Relaxed surfaces of Hf5BN3 (Cm)

Miller indices refer to the conventional cell with roughly a = 10.3 Å, b = 4.6 Å, c = 7.3 Å, beta = 134.7°. A slab's termination, or an adsorbate's site, needn't be the most stable one. Unless it was free, the lattice is the bulk crystal's, which may come from another functional.

A (010) slab (5 B, 25 Hf and 15 N atoms), relaxed in r2SCAN:
45
Lattice="7.2845 0 0 0.0603 7.2944 0 0 0 24.1219" pbc="T T F"
B 3.718 3.597 7.328
N 2.224 0.646 7.466
N 6.644 2.091 7.47
N 5.227 6.484 7.481
Hf 7.271 0.02 7.558
Hf 1.584 2.686 7.608
Hf 5.89 4.216 7.602
Hf 3.158 5.884 7.608
Hf 4.467 1.375 7.677
Hf 0.854 5.01 9.74
Hf 2.215 0.596 9.807
Hf 6.697 2.182 9.813
N 1.531 2.811 9.784
Hf 3.688 3.607 9.751
N 5.928 4.312 9.779
N 3.044 5.734 9.778
Hf 5.251 6.402 9.812
B 0.119 7.218 9.771
Hf 0.003 0.002 12.061
N 2.265 0.668 12.061
Hf 4.47 1.358 12.061
N 6.651 2.101 12.061
Hf 1.589 2.742 12.061
B 3.752 3.558 12.061
Hf 5.889 4.252 12.061
Hf 3.083 5.81 12.061
N 5.18 6.455 12.061
Hf 2.215 0.596 14.315
Hf 6.697 2.182 14.309
N 1.531 2.811 14.338
N 5.928 4.312 14.343
N 3.044 5.734 14.344
Hf 5.251 6.402 14.31
Hf 3.688 3.607 14.37
Hf 0.854 5.01 14.381
B 0.119 7.218 14.351
Hf 4.467 1.375 16.445
Hf 1.584 2.686 16.514
Hf 5.89 4.216 16.52
Hf 3.158 5.884 16.514
Hf 7.271 0.02 16.564
N 5.227 6.484 16.641
N 2.224 0.646 16.656
N 6.644 2.091 16.652
B 3.718 3.597 16.794

A (20-3) slab (5 B, 25 Hf and 15 N atoms), relaxed in r2SCAN with the first 9 atoms held:
45
Lattice="4.5609 0 0 -2.2805 11.5037 0 0 0 24.3935" pbc="T T F"
N 0 2.378 12.148
Hf 0 4.712 12.119
Hf 0 9.166 12.139
Hf 0 0.084 12.19
Hf 2.28 2.473 12.189
N 2.28 4.647 12.196
N 0 6.973 12.181
B 2.28 9.27 12.185
Hf 2.28 6.91 12.274
B 2.28 0.134 7.454
N 2.28 4.709 7.458
N 0 6.982 7.499
Hf 0 4.852 7.631
N 2.28 9.253 7.573
Hf 2.28 11.417 7.589
Hf 2.28 2.489 7.665
Hf 2.28 6.976 7.698
Hf 0 9.18 7.736
N 0 0.052 9.814
Hf 2.28 0.125 9.796
N 2.28 2.37 9.835
Hf 2.28 4.609 9.884
B 0 4.687 9.873
Hf 0 6.997 9.913
N 0 9.304 9.853
Hf 2.28 9.355 9.908
Hf 0 2.342 9.957
Hf 0 2.265 14.393
Hf 2.28 9.269 14.437
Hf 2.28 0.011 14.493
N 0 0.051 14.508
B 2.28 2.344 14.48
Hf 2.28 4.662 14.46
Hf 0 6.993 14.53
N 2.28 6.963 14.475
N 0 9.221 14.547
Hf 0 0.181 16.65
Hf 2.28 2.377 16.686
Hf 0 4.552 16.69
Hf 2.28 6.743 16.696
Hf 0 9.29 16.717
N 2.28 0.059 16.782
N 0 2.305 16.849
N 2.28 4.599 16.82
B 0 6.992 16.998

A (40-1) slab (5 B, 25 Hf and 15 N atoms), relaxed in r2SCAN with the first 9 atoms held:
45
Lattice="4.5609 0 0 -2.2805 11.5479 0 0 0 24.4126" pbc="T T F"
Hf 2.28 2.212 12.148
Hf 0 9.276 12.101
N 2.28 0.03 12.215
N 0 2.305 12.21
Hf 0 4.606 12.223
N 0 6.91 12.184
Hf 2.28 6.987 12.249
B 2.28 9.231 12.206
Hf 2.28 11.537 12.311
B 0 11.506 7.483
Hf 0 0.023 7.637
N 0 2.314 7.625
Hf 0 4.469 7.648
N 2.28 4.621 7.556
N 2.28 9.056 7.554
Hf 2.28 6.88 7.738
Hf 0 9.24 7.733
Hf 2.28 2.299 7.771
N 2.28 2.262 9.889
B 0 4.603 9.89
Hf 2.28 4.639 9.884
N 2.28 6.933 9.909
Hf 2.28 9.147 9.877
N 0 9.22 9.901
Hf 0 11.516 9.894
Hf 0 2.366 9.975
Hf 0 6.901 10.018
Hf 0 2.356 14.403
N 0 0.01 14.481
Hf 2.28 0.045 14.485
B 2.28 2.312 14.505
N 0 4.662 14.542
Hf 0 6.876 14.465
N 2.28 6.931 14.515
Hf 2.28 9.236 14.5
Hf 2.28 4.625 14.562
Hf 2.28 11.446 16.624
Hf 0 4.685 16.72
Hf 2.28 7.011 16.675
Hf 0 9.3 16.717
Hf 2.28 2.293 16.751
N 2.28 4.581 16.787
N 2.28 9.315 16.824
N 2.28 0.054 16.858
B 0 6.942 16.917

A (20-1) slab (3 B, 15 Hf and 9 N atoms), relaxed in r2SCAN with the first 9 atoms held:
27
Lattice="4.5609 0 0 -2.2805 5.1758 0 0 0 29.4024" pbc="T T F"
Hf 0 4.039 12.633
N 2.28 4.15 12.647
N 0 2.114 13.664
Hf 2.28 2.12 13.768
Hf 0 0.002 14.585
B 2.28 0.008 14.698
N 2.28 3.095 15.71
Hf 0 3.193 15.735
Hf 2.28 1.048 16.769
Hf 2.28 3.933 7.612
N 0 3.962 7.552
N 2.28 2.142 8.566
Hf 0 2.15 8.704
Hf 2.28 0.045 9.355
B 2.28 5.157 9.476
N 0 3.08 10.595
Hf 2.28 3.197 10.635
Hf 0 1.026 11.626
N 0 4.116 17.776
Hf 2.28 4.091 17.753
Hf 0 2.046 18.778
N 2.28 2.122 18.762
Hf 0 5.101 19.756
B 2.28 5.166 19.949
Hf 2.28 3.042 20.695
N 0 3.057 20.793
Hf 0 1.288 21.783

A (11-1) slab (3 B, 15 Hf and 9 N atoms), relaxed in r2SCAN with the first 9 atoms held:
27
Lattice="5.6169 0 0 0.9192 5.5807 0 0 0 25.7634" pbc="T T F"
Hf 3.011 1.399 11.366
N 4.788 0.203 11.734
Hf 1.97 4.592 12.154
B 3.859 3.219 12.505
Hf 5.753 1.942 12.898
N 1.99 0.641 13.262
Hf 4.803 4.909 13.64
N 1.057 3.707 14.051
Hf 2.829 2.462 14.398
Hf 4.923 2.891 7.636
N 1.049 1.874 8.079
Hf 2.758 0.545 8.336
B 5.701 4.779 8.479
Hf 2.009 3.504 9.011
N 3.863 2.189 9.385
Hf 5.694 0.866 9.767
N 2.932 5.287 10.168
Hf 4.71 4.029 10.545
Hf 2.074 5.419 15.174
N 3.838 4.174 15.61
Hf 5.781 3.053 16.073
B 1.967 1.66 16.441
Hf 3.815 0.337 16.807
N 1.049 4.749 17.082
Hf 3.093 3.331 17.45
N 4.792 2.008 17.742
Hf 0.846 0.776 18.12

A (100) slab (3 B, 15 Hf and 9 N atoms), relaxed in r2SCAN with the first 9 atoms held:
27
Lattice="4.5609 0 0 0 7.2845 0 0 0 25.2506" pbc="T T F"
N 2.28 1.405 11.147
Hf 0 1.458 11.233
Hf 2.28 3.676 11.816
B 0 3.601 11.901
Hf 0 5.755 12.729
N 2.28 5.824 12.651
Hf 2.28 0.632 13.276
N 0 0.701 13.365
Hf 0 2.88 14.103
N 0 5.172 7.63
Hf 2.28 5.125 7.683
B 2.28 7.241 8.208
Hf 0 7.263 8.278
N 0 2.075 9.04
Hf 2.28 2.049 9.135
Hf 0 4.169 9.565
N 2.28 4.315 9.641
Hf 2.28 6.479 10.476
N 0 5.084 14.767
Hf 2.28 5.13 14.794
Hf 0 0.115 15.536
B 2.28 7.262 15.649
Hf 2.28 2.265 16.241
N 0 2.223 16.297
Hf 0 4.306 16.755
N 2.28 4.316 17.03
Hf 2.28 6.241 17.657

A (31-2) slab (4 B, 20 Hf and 12 N atoms), relaxed in r2SCAN with the first 13 atoms held:
36
Lattice="5.6559 0 0 -2.7519 8.0982 0 0 0 25.5773" pbc="T T F"
N 0.991 4.808 11.444
N 0.969 8.025 11.435
N 0.938 1.55 11.451
B -1.839 6.412 11.45
Hf 5.654 0.002 12.687
Hf 2.796 1.473 12.836
Hf 0.121 3.208 12.791
Hf 2.864 4.775 12.786
Hf -0.018 6.376 12.761
B 4.729 1.542 14.096
N 1.882 3.155 14.08
N -0.901 4.779 14.096
N -0.848 8.036 14.09
Hf 0.963 4.939 7.677
Hf 3.574 3.105 7.754
B -0.046 3.181 8.64
N 2.74 4.724 8.821
N 0.151 6.34 8.896
N 2.945 1.647 9.002
Hf -0.728 8.041 10.029
Hf 4.751 1.508 10.141
Hf -0.943 4.855 10.076
Hf 1.748 3.119 10.151
Hf 1.917 6.332 10.194
Hf 3.83 3.244 15.37
Hf 1.024 4.74 15.359
Hf 0.981 8.014 15.438
Hf 0.827 1.483 15.492
Hf -1.715 6.441 15.463
N 2.778 7.946 16.62
N 0.105 3.235 16.692
N 0.106 6.378 16.703
B 2.93 4.8 16.818
Hf 1.915 6.473 17.829
Hf -0.728 4.801 17.897
Hf 1.792 3.278 17.978

A (001) slab (3 B, 15 Hf and 9 N atoms), relaxed in r2SCAN with the first 9 atoms held:
27
Lattice="4.5609 0 0 -2.2805 5.1332 0 0 0 29.4572" pbc="T T F"
Hf 2.28 2.167 12.676
B 2.28 0.095 13.714
Hf 2.28 5.115 13.719
N 2.28 3.176 14.744
Hf 0 3.162 14.855
Hf 2.28 1.129 15.705
N 0 1.104 15.803
N 0 4.19 16.781
Hf 2.28 4.293 16.775
Hf 0 2.179 7.7
B 0 0.075 8.338
Hf 2.28 0.167 8.725
N 0 3.216 9.574
Hf 2.28 3.201 9.678
Hf 0 1.146 10.61
N 2.28 1.107 10.665
N 2.28 4.22 11.64
Hf 0 4.258 11.613
Hf 0 2.17 17.876
B 0 0.075 18.887
Hf 0 5.106 18.852
N 0 3.191 20.01
Hf 2.28 3.123 20.079
Hf 0 1.079 20.853
N 2.28 1.034 20.978
Hf 0 4.323 21.808
N 2.28 4.317 21.913

A (10-1) slab (3 B, 15 Hf and 9 N atoms), relaxed in r2SCAN with the first 9 atoms held:
27
Lattice="4.5609 0 0 0 7.2947 0 0 0 25.2405" pbc="T T F"
N 2.28 4.469 11.142
Hf 0 4.546 11.212
N 0 6.606 11.906
Hf 2.28 6.692 11.854
N 2.28 1.522 12.629
Hf 0 1.433 12.697
Hf 2.28 3.616 13.283
B 0 3.7 13.359
Hf 0 5.897 14.098
N 0 1.081 7.554
Hf 2.28 1.114 7.642
N 2.28 3.053 8.262
Hf 0 3.04 8.396
N 0 5.148 8.955
Hf 2.28 5.065 9.11
Hf 0 7.231 9.497
B 2.28 0.088 9.634
Hf 2.28 2.27 10.515
N 0 0.799 14.784
Hf 2.28 0.832 14.825
N 2.28 2.921 15.612
Hf 0 3.087 15.551
Hf 2.28 5.166 16.239
N 0 5.184 16.256
Hf 0 7.281 16.806
B 2.28 0.039 17.206
Hf 2.28 2.16 17.614
